Relaxed structures from a DFT study of Ti(NH2)(HI)I2 adsorbed on N/Ti-terminated TiN(100)

They can include metastable forms and reference structures, such as a clean host or a free molecule. Learned potentials proposed many of the starting structures, and made any amorphous part.

A slab (H3I3N49Ti49), relaxed in rev-vdW-DF2 with the first 48 atoms held:
104
Lattice="10.7848 0 0 -4.148 9.9552 0 0 0 25" pbc="T T F"
N 0.01 0 6
Ti 2.084 0.415 6
N 4.158 0.83 6
Ti 6.232 1.244 6
N 8.306 1.659 6
Ti -0.405 2.074 6
N 1.669 2.489 6
Ti 3.743 2.904 6
N 5.817 3.318 6
Ti 7.891 3.733 6
N -0.82 4.148 6
Ti 1.254 4.563 6
N 3.328 4.978 6
Ti 5.402 5.392 6
N 7.476 5.807 6
Ti -1.234 6.222 6
N 0.84 6.637 6
Ti 2.914 7.052 6
N 4.988 7.466 6
Ti 7.062 7.881 6
N -1.649 8.296 6
Ti 0.425 8.711 6
N 2.499 9.126 6
Ti 4.573 9.54 6
Ti 0.01 0 8.115
N 2.084 0.415 8.115
Ti 4.158 0.83 8.115
N 6.232 1.244 8.115
Ti 8.306 1.659 8.115
N -0.405 2.074 8.115
Ti 1.669 2.489 8.115
N 3.743 2.904 8.115
Ti 5.817 3.318 8.115
N 7.891 3.733 8.115
Ti -0.82 4.148 8.115
N 1.254 4.563 8.115
Ti 3.328 4.978 8.115
N 5.402 5.392 8.115
Ti 7.476 5.807 8.115
N -1.234 6.222 8.115
Ti 0.84 6.637 8.115
N 2.914 7.052 8.115
Ti 4.988 7.466 8.115
N 7.062 7.881 8.115
Ti -1.649 8.296 8.115
N 0.425 8.711 8.115
Ti 2.499 9.126 8.115
N 4.573 9.54 8.115
Ti 2.068 0.377 10.227
N 4.157 0.834 10.239
Ti 6.242 1.248 10.208
N 8.306 1.659 10.236
Ti -0.406 2.051 10.216
N 1.671 2.485 10.244
Ti 3.738 2.942 10.213
N 5.812 3.323 10.246
Ti 7.877 3.755 10.216
N -0.816 4.153 10.239
Ti 1.282 4.577 10.21
N 3.331 4.978 10.231
Ti 5.386 5.41 10.24
Ti -1.262 6.257 10.227
N 0.841 6.635 10.242
Ti 2.942 7.023 10.228
Ti 0.398 8.691 10.221
N 2.5 9.121 10.245
Ti 4.609 9.521 10.229
N 7.467 5.817 10.267
N 4.998 7.468 10.272
N -1.657 8.294 10.253
N -4.134 9.943 10.261
Ti 7.066 7.882 10.413
Ti 4.167 0.844 12.217
Ti 8.288 1.668 12.223
Ti 1.68 2.501 12.241
Ti 5.801 3.308 12.241
Ti -0.809 4.141 12.219
Ti 0.859 6.622 12.229
Ti 2.489 9.144 12.23
N 2.111 0.439 12.329
N -0.416 2.114 12.314
N 7.893 3.702 12.321
N 1.237 4.555 12.339
N -1.21 6.209 12.336
N 2.881 7.047 12.332
N 4.554 9.564 12.334
Ti 0.001 0.089 12.351
N 6.229 1.245 12.374
N 3.744 2.885 12.35
Ti 3.314 4.939 12.437
N 5.389 5.368 12.354
Ti 7.492 5.729 12.358
Ti 4.911 7.453 12.376
Ti -1.586 8.307 12.4
N 0.456 8.717 12.352
N 7.052 7.885 12.506
H 3.19 4.818 14.187
Ti 7.131 7.936 14.466
N -1.625 8.299 14.557
H -1.052 7.556 14.969
H -1.343 9.187 14.98
I 0.187 0.634 15.224
I 7.706 5.35 15.248
I 4.529 7.547 15.249

A slab (H3I3N49Ti49, net moment 0.6 μB), relaxed in rev-vdW-DF2 with the first 48 atoms held:
104
Lattice="10.7848 0 0 -4.148 9.9552 0 0 0 25" pbc="T T F"
N 0.01 0 6
Ti 2.084 0.415 6
N 4.158 0.83 6
Ti 6.232 1.244 6
N 8.306 1.659 6
Ti -0.405 2.074 6
N 1.669 2.489 6
Ti 3.743 2.904 6
N 5.817 3.318 6
Ti 7.891 3.733 6
N -0.82 4.148 6
Ti 1.254 4.563 6
N 3.328 4.978 6
Ti 5.402 5.392 6
N 7.476 5.807 6
Ti -1.234 6.222 6
N 0.84 6.637 6
Ti 2.914 7.052 6
N 4.988 7.466 6
Ti 7.062 7.881 6
N -1.649 8.296 6
Ti 0.425 8.711 6
N 2.499 9.126 6
Ti 4.573 9.54 6
Ti 0.01 0 8.115
N 2.084 0.415 8.115
Ti 4.158 0.83 8.115
N 6.232 1.244 8.115
Ti 8.306 1.659 8.115
N -0.405 2.074 8.115
Ti 1.669 2.489 8.115
N 3.743 2.904 8.115
Ti 5.817 3.318 8.115
N 7.891 3.733 8.115
Ti -0.82 4.148 8.115
N 1.254 4.563 8.115
Ti 3.328 4.978 8.115
N 5.402 5.392 8.115
Ti 7.476 5.807 8.115
N -1.234 6.222 8.115
Ti 0.84 6.637 8.115
N 2.914 7.052 8.115
Ti 4.988 7.466 8.115
N 7.062 7.881 8.115
Ti -1.649 8.296 8.115
N 0.425 8.711 8.115
Ti 2.499 9.126 8.115
N 4.573 9.54 8.115
Ti 2.077 0.417 10.208
N 4.161 0.83 10.24
Ti 6.25 1.276 10.232
Ti -0.435 2.081 10.223
N 1.672 2.489 10.238
Ti 3.774 2.915 10.224
N 5.821 3.318 10.25
N -0.831 4.146 10.248
Ti 1.247 4.562 10.22
N 3.333 4.977 10.238
Ti 5.429 5.364 10.235
Ti -1.25 6.212 10.225
N 0.839 6.637 10.236
Ti 2.918 7.045 10.209
N 4.988 7.464 10.24
Ti 7.065 7.863 10.221
N -1.648 8.298 10.238
Ti 0.426 8.707 10.213
N 2.499 9.129 10.241
Ti 4.572 9.565 10.221
N -4.138 9.954 10.237
N 8.303 1.668 10.257
N 7.477 5.799 10.258
Ti 7.875 3.729 10.381
Ti 4.154 0.811 12.224
Ti 1.682 2.467 12.224
Ti 3.321 4.992 12.224
Ti 0.843 6.662 12.227
Ti 4.971 7.476 12.227
Ti -1.634 8.309 12.231
Ti 2.486 9.111 12.231
Ti -4.12 9.949 12.227
Ti 8.331 1.577 12.336
N -0.38 2.068 12.348
Ti -0.755 4.164 12.262
Ti 7.47 5.895 12.335
N 7.058 7.915 12.339
N 4.579 9.507 12.339
N 2.089 0.416 12.378
N 6.219 1.216 12.359
N 3.718 2.896 12.355
Ti 5.765 3.304 12.384
N 1.268 4.567 12.382
N 5.383 5.41 12.357
N -1.215 6.242 12.351
N 2.913 7.053 12.379
N 0.426 8.712 12.382
N 7.903 3.737 12.479
Ti 7.8 3.715 14.428
N 5.815 3.318 14.545
H 5.551 2.419 14.96
H 5.226 4.05 14.954
I 8.485 1.241 15.33
I 0.329 4.372 15.269
I 7.478 6.26 15.332
H -0.335 4.231 16.782
